Relaxed structures: Fm-3m KF(100) on F-43m ZnS(110)

3 cells of KF(100) on 2 of ZnS(110), with [011] along [1-10]; the film is strained by +1.8% and −4.0% in the plane and +0.6% along its normal. The learned potential PET-MAD placed the film on the substrate, for up to three pairs of terminations. DFT then relaxed up to 6 Å on each side of the interface, with the rest of the substrate held and the rest of the film rigid, and the same atoms of each slab alone.

The interface (21 F, 21 K, 20 S and 20 Zn atoms), relaxed in r2SCAN+rVV10:
82
Lattice="3.7975 0 0 0 10.7409 0 0 0 50.4" pbc="T T F"
S 3.796 4.121 7.142
S 3.796 9.491 7.142
Zn 1.896 3.067 7.707
Zn 1.896 8.438 7.707
Zn 0.002 5.366 9.082
Zn 0.002 10.737 9.082
S 1.9 1.343 9.184
S 1.9 6.714 9.184
S 0.001 4.047 11.041
S 0.001 9.418 11.041
Zn 1.9 2.696 11.09
Zn 1.9 8.066 11.09
Zn 0 0 12.961
S 1.899 1.343 12.961
Zn 0 5.37 12.961
S 1.899 6.713 12.961
Zn 1.899 2.685 14.859
S 0 4.028 14.859
Zn 1.899 8.056 14.859
S 0 9.398 14.859
Zn 0 0 16.758
S 1.899 1.343 16.758
Zn 0 5.37 16.758
S 1.899 6.713 16.758
Zn 1.899 2.685 18.657
S 0 4.028 18.657
Zn 1.899 8.056 18.657
S 0 9.398 18.657
Zn 0.003 0.044 20.495
S 1.902 6.67 20.527
S 1.902 1.391 20.587
Zn 0.003 5.327 20.603
S 0.005 9.348 22.328
Zn 1.904 7.994 22.426
Zn 1.904 2.741 22.521
S 0.006 4.067 22.592
Zn 0.005 0.293 23.791
S 1.904 1.321 24.407
Zn 0.009 5.609 24.412
S 1.907 6.873 24.383
F 0.013 4.908 26.331
K 1.916 3.067 27.006
K 1.917 6.788 27.333
K 1.916 10.293 27.254
F 0.017 1.371 27.464
F 0.018 8.489 27.533
F 1.919 3.257 29.883
K 0.02 1.395 29.958
K 0.021 4.954 30.02
F 1.92 6.691 29.988
K 0.021 8.575 30.026
F 1.919 10.345 30.027
F 0.024 1.389 32.64
K 1.923 3.179 32.64
F 0.024 4.97 32.64
K 1.923 6.76 32.64
F 0.024 8.55 32.64
K 1.923 10.34 32.64
K 0.024 1.389 35.294
F 1.923 3.179 35.294
K 0.024 4.97 35.294
F 1.923 6.76 35.294
K 0.024 8.55 35.294
F 1.923 10.34 35.294
F 0.024 1.389 37.947
K 1.923 3.179 37.947
F 0.024 4.97 37.947
K 1.923 6.76 37.947
F 0.024 8.55 37.947
K 1.923 10.34 37.947
K 0.033 1.397 40.603
F 1.927 3.186 40.614
K 0.033 4.977 40.603
F 1.927 6.766 40.614
K 0.033 8.558 40.603
F 1.927 10.346 40.614
F 0.024 1.389 43.235
F 0.024 4.969 43.235
F 0.024 8.549 43.235
K 1.923 3.179 43.26
K 1.923 6.76 43.26
K 1.923 10.34 43.26

The strained slab of Fm-3m KF(100) alone (21 F and 21 K atoms), relaxed in r2SCAN+rVV10:
42
Lattice="3.7975 0 0 0 10.7409 0 0 0 30.24" pbc="T T F"
F 0.029 1.385 7.173
K 1.928 3.175 7.155
F 0.029 4.965 7.173
K 1.928 6.755 7.155
F 0.029 8.546 7.173
K 1.928 10.336 7.155
K 0.029 1.385 9.813
F 1.927 3.176 9.806
K 0.029 4.965 9.813
F 1.927 6.756 9.806
K 0.029 8.546 9.813
F 1.927 10.336 9.806
F 0.029 1.385 12.466
K 1.928 3.175 12.466
F 0.029 4.965 12.466
K 1.928 6.755 12.466
F 0.029 8.545 12.466
K 1.928 10.335 12.466
K 0.029 1.385 15.12
F 1.928 3.175 15.12
K 0.029 4.965 15.12
F 1.928 6.755 15.12
K 0.029 8.545 15.12
F 1.928 10.335 15.12
F 0.029 1.385 17.774
K 1.928 3.175 17.774
F 0.029 4.965 17.774
K 1.928 6.755 17.774
F 0.029 8.545 17.774
K 1.928 10.335 17.774
K 0.038 1.393 20.429
F 1.932 3.181 20.44
K 0.038 4.973 20.429
F 1.932 6.761 20.44
K 0.038 8.553 20.429
F 1.932 10.342 20.44
F 0.029 1.384 23.061
K 1.928 3.175 23.086
F 0.029 4.964 23.061
K 1.928 6.755 23.086
F 0.029 8.544 23.061
K 1.928 10.335 23.086
